Relaxed structures: amorphous Hf75Sc25 oxide

A learned potential made each cell by melting and quenching, and DFT then relaxed it at 0 K.

A cell of the glass, with its volume free (Hf26O64Sc8), relaxed in r2SCAN+rVV10:
98
Lattice="10.6539 0 0 0 10.6539 0 0 0 10.6539" pbc="T T T"
Hf 4.089 5.857 0.248
O 7.064 1.427 0.261
Hf 2.993 8.979 0.34
O 10.235 0.694 0.4
O 8.501 9.55 0.719
O 1.607 2.548 0.796
O 10.498 5.052 0.796
O 4.79 2.274 0.98
Sc 8.615 6.019 1.002
Hf 10.564 9.218 0.952
O 2.425 5.075 1.084
O 4.698 10.052 1.111
O 4.33 7.585 1.178
O 8.828 2.58 1.401
O 5.492 4.961 1.353
O 1.417 7.809 1.427
Hf 6.647 3.233 1.489
Hf 3.011 1.536 1.866
O 2.043 10.239 1.912
Sc 8.346 0.552 1.977
O 7.184 7.474 2.117
Hf 1.048 5.995 2.255
Sc 10.646 2.683 2.354
Hf 5.712 8.924 2.383
O 7.75 4.759 2.647
O 9.817 6.815 2.815
O 10.11 9.637 2.891
O 6.693 2.001 3.122
Sc 6.169 6.019 3.242
O 7.299 9.917 3.165
O 1.44 1.61 3.275
O 0.113 4.367 3.333
O 9.419 1.463 3.517
O 3.761 2.631 3.55
Sc 8.579 8.363 3.53
O 4.551 10.358 3.547
Hf 1.102 10.371 3.849
O 2.219 5.841 3.948
O 5.012 7.785 3.867
Sc 9.132 5.204 4.108
O 5.12 4.883 4.339
O 1.921 8.541 4.545
Hf 7.973 2.128 4.673
O 7.663 6.746 4.686
Hf 4.628 1.309 4.813
Hf 3.426 4.373 4.948
Hf 3.905 8.995 5.027
O 2.775 0.24 5.251
O 8.637 3.787 5.431
Hf 1.216 6.859 5.533
O 9.252 8.802 5.486
O 0.197 0.282 5.554
O 6.135 2.246 5.863
O 10.062 6.09 5.861
O 3.417 2.558 6.096
O 5.151 10.247 6.073
O 8.164 0.788 6.156
O 0.523 3.092 6.398
O 2.25 5.418 6.395
Hf 8.34 7.287 6.491
Hf 1.571 1.498 6.553
O 4.275 7.863 6.739
O 4.453 4.788 6.892
Hf 9.586 10.266 6.984
Sc 9.854 4.281 7.224
O 1.64 7.664 7.291
Hf 7.017 1.73 7.626
O 8.137 5.624 7.584
O 7.043 8.325 7.623
Hf 3.389 6.383 7.841
Hf 5.293 9.346 7.9
O 0.505 0.403 7.985
Hf 4.042 3.185 7.997
O 9.549 8.457 8.088
O 8.329 3.137 8.243
O 5.268 0.879 8.292
O 2.436 1.975 8.385
O 8.43 0.514 8.655
O 0.315 5.444 8.683
O 5.864 3.24 8.805
Hf 6.9 5.061 8.991
Sc 0.618 7.492 9.026
O 5.11 6.099 9.115
O 3.09 4.49 9.229
O 3.842 9.252 9.181
O 0.058 2.785 9.435
Hf 8.055 8.582 9.63
O 2.575 7 9.73
O 6.35 9.636 9.716
Hf 1.259 0.977 9.795
O 1.167 9.468 9.997
Hf 8.891 2.163 10.05
Hf 1.195 4.326 10.132
O 7.485 6.721 10.089
Hf 5.224 0.663 10.348
O 3.097 0.646 10.536
O 7.798 4.18 10.571
O 9.826 7.611 10.57

A cell of the glass, with its volume free (Hf26O67Sc10), relaxed in r2SCAN+rVV10:
103
Lattice="10.9165 0 0 0 10.9165 0 0 0 10.9165" pbc="T T T"
Sc 3.752 3.864 0.213
O 10.084 4.526 0.434
Hf 1.181 8.574 0.532
O 8.292 9.716 0.728
O 1.198 6.63 0.774
O 1.905 3.723 0.924
O 4.433 5.696 0.998
O 9.197 7.234 1.118
Hf 6.27 9.839 1.166
Hf 9.373 0.634 1.294
O 7.277 1.072 1.253
O 4.589 8.662 1.294
O 5.303 2.912 1.391
O 10.61 9.695 1.409
O 9.117 2.667 1.97
O 7.268 4.846 2.012
Hf 9.131 5.452 2.032
O 0.323 1.108 2.076
Sc 0.452 3.058 2.158
O 2.128 9.177 2.248
Hf 7.165 2.904 2.551
Hf 9.11 8.727 2.572
O 5.048 10.846 2.588
Hf 4.715 5.421 3.003
O 8.919 10.788 3.145
O 10.657 4.736 3.163
O 6.991 8.944 3.199
Hf 3.834 9.346 3.161
Sc 0.786 10.409 3.209
O 8.822 6.88 3.63
O 4.388 7.381 3.573
O 10.752 8.654 3.699
O 2.765 0.364 3.845
O 6.682 1.499 3.897
O 1.616 2.867 3.874
O 2.96 5.253 3.863
O 5.088 3.498 3.979
Hf 4.609 1.379 4.09
O 6.309 5.81 4.263
O 7.849 3.672 4.608
Hf 7.45 10.694 4.568
Hf 1.069 4.676 4.728
O 1.19 6.738 4.734
Hf 7.142 7.501 4.829
O 0.374 0.034 5.207
Hf 3.098 6.995 5.216
Hf 10.234 7.327 5.183
O 3.359 9.012 5.21
O 8.658 9.138 5.156
O 5.451 10.749 5.247
Hf 1.607 1.559 5.418
Hf 5.967 4.35 5.709
O 3.657 1.781 5.847
O 10.837 2.828 5.81
O 8.534 0.777 6.003
O 10.403 5.362 6.006
Hf 8.731 2.766 6.106
O 4.528 5.916 6.064
O 8.454 7.052 6.304
O 6.019 8.347 6.255
O 2.099 4.561 6.537
Sc 9.897 10.207 6.539
O 10.856 8.383 6.769
Hf 4.546 9.674 6.775
O 6.894 2.93 7.01
O 6.975 5.442 7.173
O 2.528 7.311 7.275
O 4.679 3.873 7.362
O 1.709 1.93 7.513
Sc 0.528 3.872 7.584
Sc 9.198 5.768 7.681
Sc 3.466 5.565 7.802
O 2.717 9.974 7.798
Hf 3.785 2.099 7.917
O 9.285 3.665 7.928
O 4.818 0.418 8
Sc 6.715 7.587 8.075
O 0.128 10.59 8.105
Hf 1.239 8.645 8.241
O 8.101 9.006 8.474
Hf 6.353 4.205 8.668
O 0.137 5.613 8.699
O 4.969 8.736 8.661
O 5.296 5.983 9.127
Hf 0.917 1.031 9.336
O 8.188 6.46 9.282
O 0.528 3.094 9.493
O 4.876 3.004 9.596
O 2.805 4.882 9.602
Hf 3.682 10.248 9.62
O 2.957 1.335 9.669
O 10.794 8.289 9.789
Sc 9.43 3.141 10.002
O 7.433 3.151 10.017
O 2.889 8.212 10.099
Hf 8.729 8.213 10.16
O 9.954 1.203 10.326
O 1.661 10.282 10.312
Hf 0.976 5.106 10.492
Hf 4.717 7.307 10.623
O 5.328 10.867 10.649
Sc 6.05 1.828 10.777
O 6.569 8.097 10.763

A cell of the glass, with its volume free (Hf26O64Sc8), relaxed in r2SCAN+rVV10:
98
Lattice="10.5766 0 0 0 10.5766 0 0 0 10.5766" pbc="T T T"
O 0.607 3.282 0.019
O 8.547 2.951 0.085
O 3.251 2.767 0.199
O 5.882 9.768 0.177
O 0.941 10.558 0.207
O 9.613 8.259 0.277
Sc 7.486 4.619 0.373
O 4.135 7.837 0.56
Hf 7.522 1.399 0.666
O 0.805 6.21 0.692
O 5.54 1.74 0.799
Hf 1.952 4.614 0.811
Hf 7.733 8.758 0.893
O 8.918 5.781 0.961
O 3.409 0.134 1.053
Hf 5.133 6.176 1.309
Hf 4.688 9.341 1.844
O 3.444 5.481 2.034
Hf 3.903 2.02 2.091
Hf 1.698 10.229 2.12
Sc 10.126 6.781 2.202
O 7.839 10.545 2.205
O 6.65 5.264 2.288
O 6.03 7.921 2.441
O 2.036 3.333 2.548
O 7.45 2.506 2.581
O 0.058 0.66 2.709
O 8.612 8.136 2.655
O 0.632 8.613 2.714
O 4.717 3.401 3.127
O 5.205 0.33 3.218
O 3.144 8.951 3.176
O 2.577 0.986 3.448
O 0.922 6.063 3.548
Hf 9.469 9.806 3.588
Hf 7.58 4.166 3.801
Sc 0.61 2.263 3.852
O 9.637 3.575 3.93
Hf 3.175 4.477 3.936
O 8.818 5.98 3.884
Hf 7.035 1.041 4.074
Hf 7.246 7.422 4.118
Hf 1.755 7.741 4.394
O 3.349 6.391 4.596
O 7.598 9.491 4.553
O 9.031 0.903 4.79
Sc 4.101 10.114 4.832
Hf 10.409 5.105 5.05
O 6.946 2.826 5.127
O 1.506 3.878 5.129
O 6.397 5.773 5.093
O 10.525 8.931 5.071
O 5.462 8.405 5.261
O 3.988 3.559 5.552
O 0.86 1.593 5.805
O 2.842 8.715 5.801
O 6.135 0.529 5.931
Sc 4.73 6.567 6.025
O 8.104 7.598 6.024
O 0.79 6.737 6.168
O 3.331 0.557 6.336
Hf 2.656 2.467 6.435
O 8.99 4.98 6.395
Hf 6.785 9.284 6.621
Hf 9.783 0.964 6.737
Hf 9.993 8.13 6.903
Sc 6.57 2.458 7.15
O 8.683 9.875 7.333
O 8.67 2.46 7.364
O 3.605 5.559 7.388
Hf 7.565 5.89 7.374
O 0.585 9.899 7.49
O 6.001 7.358 7.638
Hf 2.585 9.655 7.567
O 6.122 4.444 7.663
O 4.63 2.34 8.065
O 2.171 3.062 8.24
O 5.421 9.843 8.209
Sc 1.966 6.308 8.302
O 8.707 7.356 8.342
O 3.311 8.032 8.5
Hf 4.335 4.252 8.741
O 0.313 5.146 8.66
O 10.483 1.329 8.785
O 0.526 7.885 8.766
O 2.997 0.406 9.002
Sc 9.676 3.381 8.981
O 6.798 1.532 9.143
O 8.321 5.004 9.122
Hf 5.178 8.183 9.34
Hf 4.98 0.922 9.539
Hf 10.208 9.79 9.535
Hf 1.684 1.81 9.789
O 2.932 5.335 9.805
Hf 9.811 6.407 9.789
O 8.456 10.354 10.306
O 5.479 4.878 10.363
O 6.682 7.278 10.488

A cell of the glass, with its volume free (Hf26O64Sc8), relaxed in r2SCAN+rVV10:
98
Lattice="10.6545 0 0 0 10.6545 0 0 0 10.6545" pbc="T T T"
O 7.941 4.844 0.191
Hf 0.577 8.109 0.242
Sc 6.088 5.729 0.344
O 4.375 1.2 0.411
O 10.48 10.019 0.677
Hf 2.605 0.216 0.823
O 5.602 3.741 0.943
Sc 6.374 0.684 1.102
O 4.873 8.235 1.083
Sc 8.861 6.185 1.328
O 1.382 1.526 1.608
O 2.076 8.898 1.648
O 4.483 5.677 1.725
Hf 3.116 7.063 1.793
O 7.071 6.822 1.872
O 10.034 7.786 1.927
O 7.381 9.676 1.866
Hf 9.456 9.649 2.422
O 9.045 1.115 2.652
O 3.555 10.639 2.676
O 1.588 6.31 2.759
Hf 6.078 8.357 2.77
Hf 4.874 4.05 2.864
O 9.16 5.071 2.926
O 6.132 1.666 3.015
Hf 0.339 1.66 3.214
O 3.503 2.66 3.289
O 3.981 7.918 3.536
O 0.553 10.171 3.472
O 0.868 3.562 3.738
O 6.54 4.542 3.654
Hf 0.201 5.526 3.896
Hf 2.431 9.346 3.877
Hf 4.468 1.04 4.093
O 6.002 10.091 4.08
O 8.583 9.698 4.221
Hf 7.705 0.878 4.284
O 3.724 4.907 4.437
Hf 7.798 5.66 4.566
O 9.536 6.994 4.619
O 6.765 7.569 4.585
O 1.871 1.342 4.698
O 9.735 1.468 5.116
Hf 2.463 3.369 5.12
O 1.881 8.022 5.3
O 3.862 10.089 5.291
O 7.293 2.533 5.439
O 9.367 4.662 5.536
O 1.459 5.307 5.549
O 4.458 2.481 5.621
Sc 3.239 6.432 5.654
Sc 8.812 8.455 5.687
Hf 5.653 9.124 5.933
Hf 0.772 0.797 6.345
O 10.336 9.639 6.306
O 6.769 5.068 6.351
O 7.094 10.563 6.365
Hf 9.091 2.833 6.501
O 0.572 3.258 6.579
O 4.741 7.427 6.628
Hf 5.838 3.251 6.836
O 7.348 7.868 7.122
Hf 0.117 5.269 7.169
Hf 1.023 8.414 7.166
O 2.053 10.067 7.196
O 2.369 1.91 7.306
O 4.129 4.965 7.29
O 9.899 7.166 7.317
O 1.977 6.664 7.586
O 10.221 1.404 7.812
Hf 5.939 6.245 7.764
O 7.585 2.285 7.853
O 5.147 9.751 7.898
O 9.187 4.273 8.071
O 5.087 1.747 8.215
Sc 3.328 0.421 8.279
Hf 6.799 0.389 8.409
Sc 1.142 2.717 8.784
Hf 8.689 8.003 8.791
O 6.113 4.279 8.881
O 0.98 4.723 8.881
O 8.514 10.005 8.915
Hf 2.863 5.518 9.014
O 0.269 8.914 9.055
O 4.595 6.56 9.464
O 6.909 7.19 9.485
Sc 10.268 0.363 9.619
Hf 8.298 3.338 9.632
O 1.715 0.931 9.661
O 3.14 3.626 9.682
Hf 4.946 8.634 9.771
O 3.233 9.577 9.858
Hf 4.923 2.84 10.001
O 9.925 2.346 10.122
O 6.982 1.819 10.232
O 9.665 6.969 10.216
O 6.218 10.075 10.158
O 2.151 6.767 10.6

A cell of the glass, with its volume free (Hf26O67Sc10), relaxed in r2SCAN+rVV10:
103
Lattice="10.8192 0 0 0 10.8192 0 0 0 10.8192" pbc="T T T"
Hf 9.368 1.368 0.073
O 9.012 7.517 0.214
O 7.476 0.48 0.46
O 3.617 5.909 0.463
O 4.27 3.218 0.619
Sc 2.721 1.754 0.669
O 5.951 8.507 0.704
Hf 7.904 9.298 0.663
O 0.044 4.065 1.014
Sc 9.758 5.66 1.132
O 0.972 8.954 1.056
O 0.581 1.181 1.167
Hf 2.464 7.438 1.159
Sc 4.56 9.974 1.391
Hf 6.511 6.714 1.677
O 6.503 2.425 1.906
O 9.133 2.193 1.969
O 9.184 10.302 2.058
O 3.34 0.608 2.185
Sc 3.603 4.522 2.167
O 8.007 5.315 2.183
O 5.447 5.23 2.268
O 3.377 8.66 2.444
Hf 0.327 10.339 2.428
Hf 0.201 2.785 2.519
O 2.275 2.945 2.505
O 7.933 7.985 2.563
O 6.243 10.346 2.575
Hf 7.724 0.955 2.793
O 10.488 6.423 2.827
O 2.49 6.17 2.851
Hf 6.597 3.914 3.321
O 5.492 7.644 3.332
O 4.626 3.437 3.639
O 0.214 1.033 3.88
Hf 3.572 1.745 3.871
O 1.017 9.309 3.941
O 10.799 4.006 4.144
Sc 8.849 6.487 4.065
Hf 6.904 8.971 4.088
O 7.463 2.317 4.295
Hf 1.034 5.918 4.296
Hf 3.807 8.223 4.426
O 3.36 10.428 4.624
O 7.963 10.652 4.574
O 7.454 5.128 4.719
O 2.144 1.933 5.201
O 7.711 7.637 5.366
O 5.417 9.223 5.425
Hf 1.38 10.656 5.401
O 4.864 1.645 5.479
O 10.374 6.608 5.489
O 2.194 7.245 5.482
O 1.967 4.627 5.615
O 4.647 6.828 5.747
Hf 0.538 3.034 5.877
Hf 7.886 1.31 6.074
Hf 6.552 6.03 6.286
O 9.474 2.486 6.381
O 5.152 4.555 6.403
O 0.007 9.614 6.46
Hf 4.422 10.68 6.453
Hf 3.284 5.709 6.782
Sc 0.496 7.725 6.906
O 2.648 9.83 6.946
O 6.291 0.409 7.113
O 0.856 1.185 7.062
Hf 5.13 2.745 7.259
O 7.138 2.765 7.268
O 8.663 10.689 7.445
O 7.935 5.252 7.652
Sc 7.027 9.452 7.656
O 0.438 3.794 7.788
O 6.614 7.386 7.843
O 3.757 1.244 7.9
O 3.332 3.847 7.896
O 1.597 6.271 8.028
Hf 10.492 10.77 8.179
Sc 8.794 3.416 8.292
O 4.909 9.385 8.295
Sc 1.994 2.27 8.443
O 9.864 7.609 8.447
O 4.277 6.249 8.646
O 1.048 9.32 8.881
Sc 3.032 10.128 9.035
O 10.228 1.783 9.15
Hf 8.164 6.653 9.102
O 5.491 3.279 9.247
Hf 0.697 5.046 9.362
O 7.36 8.838 9.535
Hf 5.267 7.822 9.554
O 9.508 5.103 9.713
O 2.042 0.862 9.813
Hf 4.001 4.53 9.786
O 7.963 2.623 10.066
O 2.084 3.721 10.056
Hf 10.753 8.371 10.212
O 9.652 10.158 10.222
O 6.546 6.278 10.418
O 3.522 8.629 10.525
O 4.662 0.581 10.723
Hf 6.049 2.064 10.805
O 0.841 6.599 10.799

A cell of the glass, with its volume free (Hf26O64Sc8), relaxed in r2SCAN+rVV10:
98
Lattice="10.6309 0 0 0 10.6309 0 0 0 10.6309" pbc="T T T"
O 8.918 3.891 0.045
O 8.215 6.364 0.047
O 0.066 1.62 0.105
O 3.332 9.808 0.122
O 2.659 6.102 0.186
O 2.709 2.946 0.283
O 6.761 2.481 0.36
O 0.398 9.578 0.466
O 4.915 4.231 0.705
Hf 7.062 4.502 0.701
Hf 9.955 5.615 0.689
Sc 1.896 8.099 0.652
Hf 4.522 6.302 0.905
O 8.543 0.886 1.245
O 4.596 1.32 1.54
Sc 2.279 4.415 1.53
O 5.945 9.923 1.507
O 6.363 6.193 1.67
Hf 10.521 0.423 1.811
O 3.842 8.071 1.778
Hf 6.648 1.164 1.993
O 0.415 4.742 2.19
Hf 3.845 10.222 2.342
O 9.366 6.954 2.369
O 1.874 0.27 2.529
O 1.571 7.41 2.522
O 8.305 4.54 2.59
O 3.62 5.574 2.588
O 0.049 2.122 3.081
O 2.783 3.22 3.073
Hf 7.558 6.415 3.23
O 9.856 9.697 3.32
O 6.033 2.779 3.366
Hf 9.988 3.983 3.704
Hf 0.041 7.734 3.703
O 7.245 0.574 3.835
Hf 3.391 7.271 3.853
O 7.353 8.29 3.893
O 4.567 9.009 3.909
Hf 1.963 1.777 4.09
Sc 4.374 4.239 4.09
O 5.447 6.235 4.135
O 3.713 0.623 4.231
O 10.472 5.869 4.692
O 1.795 8.368 4.831
Hf 8.307 9.753 4.758
O 2.99 5.596 4.969
Hf 6.803 2.196 5.104
O 8.617 3.124 5.169
O 0.557 3.35 5.331
O 7.875 6.182 5.251
O 0.526 0.794 5.532
O 3.204 2.982 5.52
Sc 6.185 7.365 5.565
O 9.816 8.449 5.619
Hf 4.535 9.964 5.706
O 5.817 3.787 5.888
O 4.16 7.903 6.054
O 6.585 9.375 6.146
Sc 0.951 9.611 6.135
O 8.375 0.685 6.202
Hf 1.891 4.661 6.279
O 5.474 1.097 6.418
Hf 9.872 2.068 6.437
Hf 9.43 6.459 6.532
O 2.865 0.055 6.755
Hf 3.737 2.077 7.236
O 0.486 5.699 7.309
O 5.988 6.49 7.416
O 2.028 3.193 7.701
Hf 6.602 4.124 7.741
O 8.293 5.302 7.735
O 3.059 5.633 7.765
Sc 7.054 0.136 7.911
Hf 4.168 7.253 7.982
O 7.554 2.41 8.119
O 9.081 7.724 8.105
O 0.704 9.776 8.135
O 4.475 9.36 8.206
O 10.176 2.422 8.35
O 4.856 3.16 8.476
Hf 2.632 9.992 8.808
O 8.77 0.147 9.049
Hf 7.38 6.892 8.974
O 2.425 7.94 8.983
O 2.988 1.346 9.087
Sc 1.485 6.082 9.071
O 7.065 8.934 9.173
Sc 9.888 9.133 9.401
O 5.71 0.659 9.492
Hf 1.269 2.687 9.527
O 6.436 5.054 9.509
O 5.169 7.367 9.866
Hf 8.747 1.96 9.97
O 0.745 4.524 10.139
Hf 5.446 9.46 10.241
O 0.206 7.14 10.307
Hf 4.597 2.393 10.422
